Relaxed structures: Fd-3m Si(100) on I4/mmm K2UO4(001)

5 cells of Si(100) on 4 of K2UO4(001), with [031] along [010]; the film is strained by +0.4% and +0.4% in the plane and −0.3% along its normal. The learned potential PET-MAD placed the film on the substrate, for up to three pairs of terminations. DFT then relaxed up to 6 Å on each side of the interface, with the rest of the substrate held and the rest of the film rigid, and the same atoms of each slab alone.

The interface (H10K24O48Si85U12), relaxed in r2SCAN+rVV10:
179
Lattice="8.6258 0 0 0 8.6258 0 0 0 56" pbc="T T F"
O 4.308 0.007 6.842
O 8.621 0.007 6.842
K 2.154 2.157 6.791
K 6.467 2.157 6.791
O 4.308 4.32 6.842
O 8.621 4.32 6.842
K 2.154 6.47 6.791
K 6.467 6.47 6.791
O 2.152 0.001 8.746
O 6.465 0.001 8.746
O 2.152 4.314 8.746
O 6.465 4.314 8.746
U 4.309 0.004 8.759
U 8.621 0.004 8.759
O 4.304 2.16 8.752
O 8.617 2.16 8.752
U 4.309 4.317 8.759
U 8.621 4.317 8.759
O 4.304 6.473 8.752
O 8.617 6.473 8.752
O 4.309 0.005 10.689
O 8.623 0.005 10.689
O 4.309 4.318 10.689
O 8.623 4.318 10.689
K 2.156 2.163 10.755
K 6.469 2.163 10.755
K 2.156 6.476 10.755
K 6.469 6.476 10.755
K 0 0 13.307
K 4.313 0 13.307
K 0 4.313 13.307
K 4.313 4.313 13.307
O 2.156 2.156 13.366
O 6.469 2.156 13.366
O 2.156 6.469 13.366
O 6.469 6.469 13.366
O 2.156 0 15.302
O 6.469 0 15.302
O 0 2.156 15.302
U 2.156 2.156 15.302
O 4.313 2.156 15.302
U 6.469 2.156 15.302
O 2.156 4.313 15.302
O 6.469 4.313 15.302
O 0 6.469 15.302
U 2.156 6.469 15.302
O 4.313 6.469 15.302
U 6.469 6.469 15.302
O 2.156 2.156 17.238
O 6.469 2.156 17.238
O 2.156 6.469 17.238
O 6.469 6.469 17.238
K 0 0 17.297
K 4.313 0 17.297
K 0 4.313 17.297
K 4.313 4.313 17.297
O 0.074 0.132 19.888
K 2.155 2.143 19.878
K 6.441 2.182 19.87
O 8.496 4.159 19.936
K 2.229 6.425 19.87
K 6.388 6.385 19.87
O 4.397 4.399 19.963
O 4.216 8.491 19.951
O 0.026 6.426 21.642
O 6.424 8.569 21.735
O 4.334 2.202 21.805
O 2.224 4.253 21.8
U 8.608 4.289 21.842
U 8.616 8.602 21.792
O 2.17 0.013 21.916
U 4.287 4.279 21.945
U 4.293 8.6 21.865
O 8.57 2.148 21.958
O 6.356 4.328 22.062
O 4.242 6.361 22.076
O 4.381 0.084 23.741
O 0.129 4.411 23.686
O 8.549 8.438 23.654
K 6.461 2.101 23.834
K 2.038 6.456 23.905
K 6.439 6.643 23.877
K 2.127 2.069 24.02
O 4.113 4.039 24.294
Si 4.658 4.301 25.848
Si 8.493 1.857 26.455
Si 8.016 5.84 26.511
Si 6.499 0.864 27.025
Si 1.393 6.833 27.108
Si 4.769 2.367 27.45
Si 3.188 5.426 27.462
Si 1.244 0.451 27.73
Si 8.258 3.853 27.698
Si 6.639 7.283 27.73
Si 3.115 1.334 28.881
Si 4.765 6.477 28.92
Si 6.45 3.133 29.001
Si 1.416 4.685 28.983
Si 8.246 8.214 29.209
Si 3.93 8.223 30.294
Si 7.341 1.392 30.388
Si 2.258 2.984 30.361
Si 5.617 4.822 30.377
Si 0.518 6.404 30.395
Si 5.657 0.452 31.718
Si 0.482 2.177 31.718
Si 3.932 3.902 31.718
Si 7.383 5.627 31.718
Si 2.207 7.352 31.718
Si 1.345 0.452 33.071
Si 4.795 2.177 33.071
Si 8.245 3.902 33.071
Si 3.07 5.627 33.071
Si 6.52 7.352 33.071
Si 3.07 1.314 34.424
Si 6.52 3.039 34.424
Si 1.345 4.764 34.424
Si 4.795 6.49 34.424
Si 8.245 8.215 34.424
Si 7.383 1.314 35.777
Si 2.207 3.039 35.777
Si 5.657 4.764 35.777
Si 0.482 6.49 35.777
Si 3.932 8.215 35.777
Si 5.657 0.452 37.13
Si 0.482 2.177 37.13
Si 3.932 3.902 37.13
Si 7.383 5.627 37.13
Si 2.207 7.352 37.13
Si 1.345 0.452 38.483
Si 4.795 2.177 38.483
Si 8.245 3.902 38.483
Si 3.07 5.627 38.483
Si 6.52 7.352 38.483
Si 3.07 1.314 39.837
Si 6.52 3.039 39.837
Si 1.345 4.764 39.837
Si 4.795 6.49 39.837
Si 8.245 8.215 39.837
Si 7.383 1.314 41.19
Si 2.207 3.039 41.19
Si 5.657 4.764 41.19
Si 0.482 6.49 41.19
Si 3.932 8.215 41.19
Si 5.657 0.452 42.543
Si 0.482 2.177 42.543
Si 3.932 3.902 42.543
Si 7.383 5.627 42.543
Si 2.207 7.352 42.543
Si 1.344 0.451 43.892
Si 4.794 2.177 43.892
Si 8.244 3.902 43.892
Si 3.069 5.627 43.892
Si 6.519 7.352 43.892
Si 3.082 1.289 45.243
Si 6.532 3.014 45.243
Si 1.357 4.739 45.243
Si 4.807 6.465 45.243
Si 8.257 8.19 45.243
Si 7.398 1.288 46.596
Si 2.223 3.013 46.596
Si 5.673 4.738 46.596
Si 0.497 6.463 46.596
Si 3.948 8.188 46.596
Si 5.528 0.717 47.882
Si 0.352 2.442 47.882
Si 3.803 4.167 47.882
Si 7.253 5.892 47.882
Si 2.078 7.617 47.882
H 1.419 0.301 48.112
H 4.869 2.026 48.112
H 8.319 3.752 48.112
H 3.144 5.477 48.112
H 6.594 7.202 48.112
H 5.787 0.208 49.253
H 0.611 1.933 49.253
H 4.062 3.658 49.253
H 7.512 5.383 49.253
H 2.336 7.109 49.253

The strained slab of Fd-3m Si(100) alone (H10Si85), relaxed in r2SCAN+rVV10:
95
Lattice="8.6258 0 0 0 8.6258 0 0 0 38.4" pbc="T T F"
Si 8.51 1.895 7.748
Si 4.662 4.245 7.781
Si 7.974 5.852 7.773
Si 1.358 6.864 8.343
Si 6.534 0.895 8.388
Si 4.755 2.267 9.049
Si 1.208 0.46 9.078
Si 8.258 3.873 9.059
Si 3.061 5.418 9.059
Si 6.655 7.291 9.103
Si 3.057 1.253 10.365
Si 4.798 6.464 10.358
Si 6.521 3.113 10.464
Si 1.362 4.601 10.489
Si 8.263 8.173 10.598
Si 7.364 1.333 11.833
Si 2.243 2.921 11.835
Si 5.62 4.785 11.82
Si 0.506 6.376 11.831
Si 3.926 8.175 11.759
Si 5.655 0.408 13.168
Si 0.48 2.133 13.168
Si 3.93 3.858 13.168
Si 7.38 5.584 13.168
Si 2.205 7.309 13.168
Si 1.342 0.408 14.521
Si 4.793 2.133 14.521
Si 8.243 3.858 14.521
Si 3.068 5.584 14.521
Si 6.518 7.309 14.521
Si 3.068 1.271 15.874
Si 6.518 2.996 15.874
Si 1.342 4.721 15.874
Si 4.793 6.446 15.874
Si 8.243 8.171 15.874
Si 7.38 1.271 17.228
Si 2.205 2.996 17.228
Si 5.655 4.721 17.228
Si 0.48 6.446 17.228
Si 3.93 8.171 17.228
Si 5.655 0.408 18.581
Si 0.48 2.133 18.581
Si 3.93 3.858 18.581
Si 7.38 5.584 18.581
Si 2.205 7.309 18.581
Si 1.342 0.408 19.934
Si 4.793 2.133 19.934
Si 8.243 3.858 19.934
Si 3.068 5.584 19.934
Si 6.518 7.309 19.934
Si 3.068 1.271 21.287
Si 6.518 2.996 21.287
Si 1.342 4.721 21.287
Si 4.793 6.446 21.287
Si 8.243 8.171 21.287
Si 7.38 1.271 22.64
Si 2.205 2.996 22.64
Si 5.655 4.721 22.64
Si 0.48 6.446 22.64
Si 3.93 8.171 22.64
Si 5.655 0.408 23.993
Si 0.48 2.133 23.993
Si 3.93 3.858 23.993
Si 7.38 5.584 23.993
Si 2.205 7.309 23.993
Si 1.341 0.408 25.342
Si 4.792 2.133 25.342
Si 8.242 3.858 25.342
Si 3.067 5.583 25.342
Si 6.517 7.309 25.342
Si 3.08 1.246 26.693
Si 6.53 2.971 26.693
Si 1.354 4.696 26.693
Si 4.805 6.421 26.693
Si 8.255 8.146 26.693
Si 7.396 1.244 28.046
Si 2.22 2.969 28.046
Si 5.671 4.694 28.046
Si 0.495 6.42 28.046
Si 3.945 8.145 28.046
Si 5.526 0.673 29.333
Si 0.35 2.398 29.333
Si 3.801 4.123 29.333
Si 7.251 5.849 29.333
Si 2.075 7.574 29.333
H 1.417 0.258 29.563
H 4.867 1.983 29.563
H 8.317 3.708 29.563
H 3.142 5.433 29.563
H 6.592 7.158 29.563
H 5.785 0.165 30.703
H 0.609 1.89 30.703
H 4.059 3.615 30.703
H 7.51 5.34 30.703
H 2.334 7.065 30.703
